Relaxed surfaces of NiGe2 (Fm-3m)

Miller indices refer to the conventional cell with roughly a = 5.7 Å. A slab's termination, or an adsorbate's site, needn't be the most stable one. Unless it was free, the lattice is the bulk crystal's, which may come from another functional.

A (111) slab with H added as an adsorbate (Ge18HNi9), relaxed in RPBE with the first 15 atoms held:
28
Lattice="0 7.1121 0 -6.1593 3.5561 0 0 0 22.3617" pbc="T T F"
Ge -2.053 1.185 5.809
Ge -4.106 4.741 5.809
Ge 0 4.741 5.809
Ni 0 0 6.655
Ni -2.053 3.556 6.655
Ni -4.106 7.112 6.655
Ge -4.106 2.371 7.382
Ge 0 2.371 7.382
Ge -2.053 5.927 7.382
Ge 0 0 9.11
Ge -2.053 3.556 9.11
Ge -4.106 7.112 9.11
Ni -4.106 2.371 9.931
Ni 0 2.371 9.931
Ni -2.053 5.927 9.931
Ge -4.106 4.745 10.77
Ge -6.156 8.295 10.77
Ge -2.057 8.295 10.77
Ge -4.106 2.4 12.51
Ge -0.025 2.356 12.51
Ge -2.028 5.912 12.51
Ni -4.106 4.748 13.198
Ni -6.154 8.294 13.198
Ni -2.058 8.294 13.198
Ge -4.106 7.112 14.048
Ge 0 0 14.108
Ge -2.053 3.556 14.108
H -4.106 7.112 15.623

A (111) slab with H added as an adsorbate (Ge18HNi9), relaxed in RPBE with the first 15 atoms held:
28
Lattice="0 7.1121 0 -6.1593 3.5561 0 0 0 22.3617" pbc="T T F"
Ge -2.053 1.185 5.809
Ge -4.106 4.741 5.809
Ge 0 4.741 5.809
Ni 0 0 6.655
Ni -2.053 3.556 6.655
Ni -4.106 7.112 6.655
Ge -4.106 2.371 7.382
Ge 0 2.371 7.382
Ge -2.053 5.927 7.382
Ge 0 0 9.11
Ge -2.053 3.556 9.11
Ge -4.106 7.112 9.11
Ni -4.106 2.371 9.931
Ni 0 2.371 9.931
Ni -2.053 5.927 9.931
Ge -2.053 1.188 10.816
Ge -4.109 4.735 10.784
Ge -6.157 8.291 10.784
Ge -0.002 2.344 12.494
Ge -2.053 5.986 12.466
Ge -4.104 9.457 12.494
Ni -4.086 4.7 13.218
Ni -0.021 4.7 13.218
Ni -2.053 1.203 13.315
Ge -4.136 7.057 14.117
Ge -6.13 10.613 14.117
Ge -2.053 3.662 14.205
H -2.053 1.9 14.751
